Relaxed structures from a DFT study of the bcc W(110) / 3.5 B atoms per nm² / bcc W(110) junction

They can include metastable forms and reference structures, such as a clean host or a free molecule. Learned potentials proposed many of the starting structures, and made any amorphous part.

One of the parted halves (B2W47), relaxed in r2SCAN with the first 16 atoms held:
49
Lattice="7.7624 0 0 2.5875 7.3185 0 0 0 34" pbc="T T F"
W 1.218 0.862 24.433
W 6.393 1.777 24.433
W 3.805 2.692 24.433
W 8.98 3.606 24.433
W 6.393 4.521 24.433
W 3.805 5.436 24.433
W 8.98 6.351 24.433
W 6.393 7.266 24.433
W 5.099 0.862 26.673
W 2.512 1.777 26.673
W 7.686 2.692 26.673
W 5.099 3.606 26.673
W 2.512 4.521 26.673
W 7.686 5.436 26.673
W 5.099 6.351 26.673
W 10.274 7.266 26.673
B 4.801 6.012 15.209
W 3.896 0.06 15.497
W 6.409 1.809 15.548
W 1.214 0.794 15.573
W 3.829 2.768 15.574
W 8.985 3.613 15.564
W 6.454 4.527 15.553
W 8.96 6.401 15.554
B 3.301 5.743 15.896
W 5.109 0.883 17.719
W 2.534 1.768 17.675
W 7.712 2.701 17.696
W 5.112 3.616 17.711
W 2.514 4.519 17.718
W 7.685 5.461 17.69
W 5.08 6.328 17.656
W 10.271 7.259 17.714
W 1.222 0.862 19.945
W 6.395 1.778 19.95
W 6.397 4.524 19.95
W 3.805 5.435 19.949
W 6.385 7.261 19.943
W 3.803 2.69 19.955
W 8.981 3.604 19.95
W 8.976 6.353 19.96
W 5.1 0.863 22.188
W 2.511 1.777 22.185
W 7.686 2.691 22.19
W 5.097 3.607 22.189
W 2.512 4.521 22.19
W 7.686 5.435 22.186
W 5.1 6.352 22.184
W 10.274 7.265 22.189

One of the parted halves (W40), relaxed in r2SCAN with the first 16 atoms held:
40
Lattice="7.7624 0 0 2.5875 7.3185 0 0 0 34" pbc="T T F"
W 3.881 0 6.5
W 1.294 0.915 6.5
W 6.469 1.83 6.5
W 3.881 2.744 6.5
W 1.294 3.659 6.5
W 6.469 4.574 6.5
W 3.881 5.489 6.5
W 9.056 6.404 6.5
W 0 0 8.741
W 5.175 0.915 8.741
W 2.587 1.83 8.741
W 7.762 2.744 8.741
W 5.175 3.659 8.741
W 2.587 4.574 8.741
W 7.762 5.489 8.741
W 5.175 6.404 8.741
W 3.881 0 10.984
W 1.293 0.914 10.985
W 6.469 1.829 10.984
W 3.881 2.744 10.984
W 1.294 3.659 10.984
W 6.468 4.574 10.984
W 3.881 5.488 10.984
W 9.056 6.403 10.984
W 0 0 13.232
W 5.175 0.915 13.232
W 2.587 1.829 13.232
W 7.763 2.744 13.232
W 5.175 3.659 13.232
W 2.587 4.574 13.232
W 7.762 5.488 13.232
W 5.175 6.403 13.232
W 3.881 -0.001 15.392
W 1.293 0.914 15.392
W 6.468 1.829 15.392
W 3.881 2.744 15.392
W 1.293 3.658 15.392
W 6.468 4.573 15.392
W 3.881 5.488 15.392
W 9.056 6.403 15.392

One of the parted halves (B2W39), relaxed in r2SCAN with the first 16 atoms held:
41
Lattice="7.7624 0 0 2.5875 7.3185 0 0 0 34" pbc="T T F"
W 1.218 0.862 24.433
W 6.393 1.777 24.433
W 3.805 2.692 24.433
W 8.98 3.606 24.433
W 6.393 4.521 24.433
W 3.805 5.436 24.433
W 8.98 6.351 24.433
W 6.393 7.266 24.433
W 5.099 0.862 26.673
W 2.512 1.777 26.673
W 7.686 2.692 26.673
W 5.099 3.606 26.673
W 2.512 4.521 26.673
W 7.686 5.436 26.673
W 5.099 6.351 26.673
W 10.274 7.266 26.673
B 9.102 6.396 17.182
W 0.497 0.036 17.79
W 5.283 0.882 17.788
W 2.635 1.8 17.751
W 7.724 2.667 17.817
W 5.052 3.625 17.779
W 2.478 4.512 17.774
W 7.405 5.29 17.769
B 5.23 5.908 18.176
W 6.423 1.756 19.924
W 3.813 2.677 19.933
W 8.984 3.622 19.925
W 8.979 6.346 19.902
W 6.387 7.25 19.887
W 1.258 0.898 20.043
W 6.351 4.516 19.983
W 3.79 5.441 19.953
W 5.096 0.854 22.177
W 2.526 1.791 22.207
W 7.685 2.702 22.201
W 5.101 3.599 22.195
W 2.513 4.524 22.193
W 7.694 5.443 22.172
W 5.102 6.354 22.195
W 10.264 7.263 22.191
